Relaxed structures: R-3m KSmS2(10-11) on I-42d CuGaS2(110)

4 cells of KSmS2(10-11) on 3 of CuGaS2(110), with [01-1-1] along [1-10]; the film is strained by +0.4% and −3.4% in the plane and +0.9% along its normal. The learned potential PET-MAD placed the film on the substrate, for up to three pairs of terminations. DFT then relaxed up to 6 Å on each side of the interface, with the rest of the substrate held and the rest of the film rigid, and the same atoms of each slab alone.

The interface (36 Cu, 36 Ga, 24 K, 120 S and 24 Sm atoms), relaxed in r2SCAN+rVV10:
240
Lattice="4.3727 6.0972 0 -14.9392 6.0972 0 0 0 57.6" pbc="T T F"
S -3.189 2.336 6.777
S -11.691 8.434 6.777
S -5.254 8.434 6.777
S -7.486 5.406 7.101
S -1.048 5.406 7.101
S -9.55 11.504 7.101
Cu -7.807 3.237 7.63
Cu -1.369 3.237 7.63
Ga -12.011 6.47 7.622
Ga -5.573 6.471 7.622
Ga 0.864 6.471 7.622
Cu -9.871 9.334 7.63
Cu -4.084 2.87 8.798
Cu -12.586 8.968 8.798
Cu -6.149 8.968 8.798
S 0.088 2.283 9.009
S -10.68 5.25 8.976
S -4.242 5.25 8.976
S 2.195 5.25 8.976
Ga -8.563 6.092 8.974
Ga -2.126 6.092 8.974
Ga 4.312 6.092 8.974
S -8.414 8.38 9.009
S -1.976 8.38 9.009
S -3.174 2.287 10.843
Cu -11.732 6.092 10.838
Cu -5.294 6.093 10.838
Cu 1.143 6.093 10.838
S -11.676 8.384 10.843
S -5.239 8.384 10.843
Ga -7.451 3.061 10.853
Ga -1.013 3.061 10.853
S -7.455 5.346 10.86
S -1.018 5.346 10.86
Ga -9.515 9.158 10.853
S -9.52 11.443 10.86
Cu 0 0 12.729
S 0.029 2.285 12.731
Ga -4.251 3.049 12.729
Ga 2.186 3.049 12.729
S -10.657 5.336 12.727
S -4.219 5.337 12.727
S 2.218 5.337 12.727
Cu -8.502 6.097 12.729
Cu -2.065 6.097 12.729
S -8.472 8.382 12.731
S -2.035 8.382 12.731
Ga -6.316 9.146 12.729
S -3.187 2.288 14.606
Cu -7.47 3.049 14.605
Cu -1.032 3.049 14.605
S -7.44 5.334 14.603
S -1.003 5.334 14.603
Ga -11.721 6.097 14.605
Ga -5.283 6.097 14.605
Ga 1.154 6.097 14.605
S -11.689 8.385 14.606
S -5.252 8.385 14.606
Cu -9.534 9.146 14.605
S -9.505 11.431 14.603
Ga 0 0 16.48
S 0.031 2.288 16.479
Cu -4.251 3.049 16.48
Cu 2.186 3.049 16.48
S -10.659 5.334 16.482
S -4.221 5.334 16.482
S 2.216 5.334 16.482
Ga -8.502 6.097 16.48
Ga -2.065 6.097 16.48
S -8.47 8.385 16.479
S -2.033 8.385 16.479
Cu -6.316 9.146 16.48
S -3.189 2.285 18.355
Ga -7.47 3.049 18.356
Ga -1.032 3.049 18.356
S -7.438 5.337 18.358
S -1.001 5.337 18.358
Cu -11.721 6.097 18.356
Cu -5.283 6.097 18.356
Cu 1.154 6.097 18.356
S -11.691 8.382 18.355
S -5.254 8.382 18.355
Ga -9.534 9.146 18.356
S -9.503 11.434 18.358
Cu 0 0 20.232
S 0.029 2.285 20.234
Ga -4.251 3.049 20.232
Ga 2.186 3.049 20.232
S -10.657 5.336 20.23
S -4.219 5.337 20.23
S 2.218 5.337 20.23
Cu -8.502 6.097 20.232
Cu -2.065 6.097 20.232
S -8.472 8.382 20.234
S -2.035 8.382 20.234
Ga -6.316 9.146 20.232
S -3.187 2.288 22.11
Cu -7.47 3.049 22.108
Cu -1.032 3.049 22.108
S -7.44 5.334 22.106
S -1.003 5.334 22.106
Ga -11.721 6.097 22.108
Ga -5.283 6.097 22.108
Ga 1.154 6.097 22.108
S -11.689 8.385 22.11
S -5.252 8.385 22.11
Cu -9.534 9.146 22.108
S -9.505 11.431 22.106
S -8.435 8.389 23.918
S 0.029 2.311 23.965
Cu -4.295 3.048 23.996
Cu 2.182 3.057 23.979
S -10.634 5.324 23.997
S -4.227 5.348 24.014
S 2.235 5.348 23.984
Ga -14.917 6.121 23.968
Ga -8.489 6.111 23.972
Ga -2.064 6.111 23.974
S -2.084 8.389 24.004
Cu -6.269 9.119 24.077
S -3.174 2.234 25.841
Ga -1.042 3.065 25.844
S -7.429 5.281 25.826
S -11.663 8.35 25.816
Ga -9.519 9.179 25.766
S -9.372 11.455 25.773
S -0.957 5.356 25.852
Ga -3.254 9.088 25.89
Cu -11.528 6.018 26.009
Cu 1.261 6.009 25.975
S -5.368 8.309 26.041
Cu -5.2 5.961 26.068
Ga -4.613 3.473 27.064
Cu -9.052 6.107 27.087
Cu -0.195 0.205 27.201
Ga 2.049 3.471 27.242
Cu -2.405 6.299 27.271
S -8.6 8.303 27.58
S 0.111 2.371 27.708
S -2.081 8.471 27.752
S 2.291 5.509 27.932
Ga -6.504 9.143 27.979
S -10.851 5.297 28.062
S -4.234 5.363 28.064
K -1.719 3.923 29.78
K -9.114 6.92 30.127
S -6.245 8.434 30.152
S -10.156 9.7 30.707
S -2.715 6.623 30.816
S 0.888 5.036 30.917
Sm -7.783 10.474 31.597
Sm 3.376 5.672 31.664
Sm -3.897 8.798 31.691
Sm -0.302 7.219 31.801
S -2.131 2.072 32.473
S -5.859 3.611 32.535
S -9.576 5.123 32.527
S -13.37 6.639 32.5
K -6.906 6.466 33.211
K 0.498 3.369 33.35
K -3.239 4.942 33.322
K -10.77 8.055 33.303
S -8.062 9.394 34.106
S 3.107 4.824 34.245
S -4.37 7.883 34.197
S -0.636 6.345 34.322
Sm -2.479 1.103 35.123
Sm -6.221 2.633 35.143
Sm -9.96 4.158 35.113
Sm -13.692 5.666 35.099
S -0.002 1.904 36.06
S -3.737 3.428 36.06
S -7.472 4.952 36.06
S -11.206 6.477 36.06
K -1.096 4.78 36.891
K -4.831 6.304 36.891
K -8.565 7.828 36.891
K -12.3 9.353 36.891
S 1.546 6.131 37.724
S -2.189 7.655 37.724
S -5.924 9.18 37.724
S -9.659 10.704 37.724
Sm -0.384 0.854 38.665
Sm -4.119 2.378 38.665
Sm -7.854 3.902 38.665
Sm -11.588 5.426 38.665
S -1.675 3.198 39.607
S -5.41 4.723 39.607
S -9.144 6.247 39.607
S -12.879 7.771 39.607
K 0.966 4.55 40.438
K -2.769 6.074 40.438
K -6.503 7.599 40.438
K -10.238 9.123 40.438
S 3.607 5.901 41.27
S -0.127 7.426 41.27
S -3.862 8.95 41.27
S -7.597 10.474 41.27
Sm -2.057 2.148 42.212
Sm -5.792 3.673 42.212
Sm -9.527 5.197 42.212
Sm -13.261 6.721 42.212
S 0.387 2.969 43.153
S -3.348 4.493 43.153
S -7.082 6.018 43.153
S -10.817 7.542 43.153
K 3.028 4.321 43.985
K -0.707 5.845 43.985
K -4.442 7.369 43.985
K -8.176 8.893 43.985
S -2.438 1.099 44.817
S -6.173 2.623 44.817
S -9.908 4.148 44.817
S -13.642 5.672 44.817
Sm 0.035 1.875 45.693
Sm -3.713 3.386 45.702
Sm -7.435 4.924 45.693
Sm -11.182 6.435 45.702
S -1.215 4.227 46.531
S -4.931 5.737 46.547
S -8.684 7.276 46.531
S -12.401 8.786 46.547
K 1.452 5.613 47.52
K -6.017 8.662 47.52
K -2.359 7.165 47.573
K -9.828 10.214 47.573
S -0.299 0.944 48.239
S -7.768 3.993 48.239
S -4.075 2.417 48.298
S -11.544 5.466 48.298
Sm -1.536 3.308 48.98
Sm -5.279 4.902 49.037
Sm -9.005 6.356 48.98
Sm -12.748 7.951 49.037
S 0.815 3.867 50.069
S -2.89 5.289 50.121
S -6.654 6.916 50.069
S -10.36 8.338 50.121
K -0.266 6.579 50.954
K -7.735 9.628 50.954

The strained slab of R-3m KSmS2(10-11) alone (24 K, 48 S and 24 Sm atoms), relaxed in r2SCAN+rVV10:
96
Lattice="4.3727 6.0972 0 -14.9392 6.0972 0 0 0 34.56" pbc="T T F"
K -1.629 3.909 6.623
K -9.1 6.957 6.624
S 0.986 5.181 7.446
S -6.483 8.229 7.447
S -2.725 6.604 7.511
S -10.195 9.652 7.511
Sm 3.4 5.629 8.565
Sm -0.346 7.214 8.616
Sm -4.069 8.677 8.565
Sm -7.815 10.262 8.616
S -2.155 2.055 9.314
S -9.625 5.103 9.313
S -5.936 3.531 9.383
S -13.405 6.579 9.383
K 0.491 3.367 10.07
K -3.32 4.92 10.134
K -6.979 6.416 10.07
K -10.79 7.968 10.134
S 3.05 4.768 11.102
S -0.665 6.277 11.118
S -4.42 7.817 11.102
S -8.135 9.326 11.118
Sm -2.523 1.07 11.979
Sm -6.27 2.581 11.984
Sm -9.992 4.118 11.979
Sm -13.739 5.629 11.984
S -0.047 1.855 12.914
S -3.782 3.379 12.914
S -7.517 4.903 12.914
S -11.252 6.428 12.914
K -1.141 4.731 13.746
K -4.876 6.255 13.746
K -8.611 7.779 13.746
K -12.345 9.303 13.746
S 1.5 6.082 14.578
S -2.234 7.606 14.578
S -5.969 9.13 14.578
S -9.704 10.655 14.578
Sm -0.429 0.804 15.52
Sm -4.164 2.329 15.52
Sm -7.899 3.853 15.52
Sm -11.634 5.377 15.52
S -1.72 3.149 16.461
S -5.455 4.674 16.461
S -9.19 6.198 16.461
S -12.925 7.722 16.461
K 0.921 4.501 17.293
K -2.814 6.025 17.293
K -6.549 7.55 17.293
K -10.284 9.074 17.293
S 3.562 5.852 18.125
S -0.173 7.377 18.125
S -3.907 8.901 18.125
S -7.642 10.425 18.125
Sm -2.102 2.099 19.066
Sm -5.837 3.623 19.066
Sm -9.572 5.148 19.066
Sm -13.306 6.672 19.066
S 0.342 2.92 20.008
S -3.393 4.444 20.008
S -7.128 5.968 20.008
S -10.862 7.493 20.008
K 2.983 4.271 20.839
K -0.752 5.796 20.839
K -4.487 7.32 20.839
K -8.222 8.844 20.839
S -2.483 1.05 21.672
S -6.218 2.574 21.672
S -9.953 4.098 21.672
S -13.688 5.623 21.672
Sm -0.01 1.826 22.547
Sm -7.48 4.875 22.547
Sm -3.758 3.337 22.556
Sm -11.227 6.386 22.556
S -1.26 4.178 23.386
S -4.976 5.688 23.402
S -8.73 7.227 23.386
S -12.446 8.737 23.402
K 1.407 5.564 24.375
K -2.404 7.116 24.427
K -6.063 8.612 24.375
K -9.874 10.165 24.427
S -0.344 0.895 25.093
S -7.814 3.944 25.093
S -4.12 2.368 25.152
S -11.59 5.417 25.152
Sm -1.581 3.259 25.834
Sm -9.05 6.307 25.834
Sm -5.324 4.853 25.892
Sm -12.794 7.901 25.892
S 0.77 3.818 26.923
S -6.7 6.867 26.923
S -2.935 5.24 26.975
S -10.405 8.289 26.975
K -0.311 6.53 27.808
K -7.78 9.579 27.808
